Relaxed structures: Y2PCl3

One point defect at a time was put into Y2PCl3: Y vacancy; P interstitial; Cl interstitial. The perfect cell has 24 atoms. Its lattice was held, and the atoms relaxed.

A neutral Y vacancy in Y2PCl3 (P4/mmm), 24-atom cell, relaxed in r2SCAN (VASP):
{"group": "Immm", "cell": {"a": 10.569, "b": 11.069, "c": 11.069}, "sites": [["Cl", "4e", 0.2397, 0.5, 0.5], ["Cl", "4f", 0.2498, 0, 0.5], ["Cl", "4g", 0, 0.2554, 0], ["Cl", "4h", 0, 0.2483, 0.5], ["Cl", "8k", 0.25, 0.25, 0.25], ["P", "4i", 0, 0, 0.2544], ["P", "4j", 0, 0.5, 0.2477], ["Y", "2b", 0, 0.5, 0.5], ["Y", "2c", 0, 0, 0.5], ["Y", "2d", 0, 0.5, 0], ["Y", "8l", 0, 0.2443, 0.2422]]}

A neutral P interstitial in Y2PCl3 (P4/mmm), 24-atom cell, relaxed in r2SCAN (VASP):
{"group": "I4/mmm", "cell": {"a": 11.069, "c": 10.569}, "sites": [["Cl", "8f", 0.25, 0.25, 0.25], ["Cl", "8i", 0, 0.2724, 0], ["Cl", "8j", 0, 0.235, 0.5], ["P", "2a", 0, 0, 0], ["P", "4d", 0, 0.5, 0.25], ["P", "4e", 0, 0, 0.2265], ["Y", "16n", 0, 0.2549, 0.2521]]}

A neutral P interstitial in Y2PCl3 (P4/mmm), 24-atom cell, relaxed in PBEsol (VASP):
{"group": "I4/mmm", "cell": {"a": 10.942, "c": 10.461}, "sites": [["Cl", "8f", 0.25, 0.25, 0.25], ["Cl", "8i", 0, 0.2574, 0], ["Cl", "8j", 0, 0.2335, 0.5], ["P", "2a", 0, 0, 0], ["P", "4d", 0, 0.5, 0.25], ["P", "4e", 0, 0, 0.2262], ["Y", "16n", 0, 0.2547, 0.2537]]}

A neutral Cl interstitial in Y2PCl3 (P4/mmm), 24-atom cell, relaxed in r2SCAN (VASP):
{"group": "I4/mmm", "cell": {"a": 11.069, "c": 10.569}, "sites": [["Cl", "2a", 0, 0, 0], ["Cl", "8f", 0.25, 0.25, 0.25], ["Cl", "8i", 0, 0.2862, 0], ["Cl", "8j", 0, 0.2344, 0.5], ["P", "4d", 0, 0.5, 0.25], ["P", "4e", 0, 0, 0.233], ["Y", "16n", 0, 0.2549, 0.249]]}

A neutral Cl interstitial in Y2PCl3 (P4/mmm), 24-atom cell, relaxed in PBEsol (VASP):
{"group": "I4/mmm", "cell": {"a": 10.942, "c": 10.461}, "sites": [["Cl", "2a", 0, 0, 0], ["Cl", "8f", 0.25, 0.25, 0.25], ["Cl", "8i", 0, 0.2885, 0], ["Cl", "8j", 0, 0.2336, 0.5], ["P", "4d", 0, 0.5, 0.25], ["P", "4e", 0, 0, 0.2325], ["Y", "16n", 0, 0.2545, 0.2491]]}
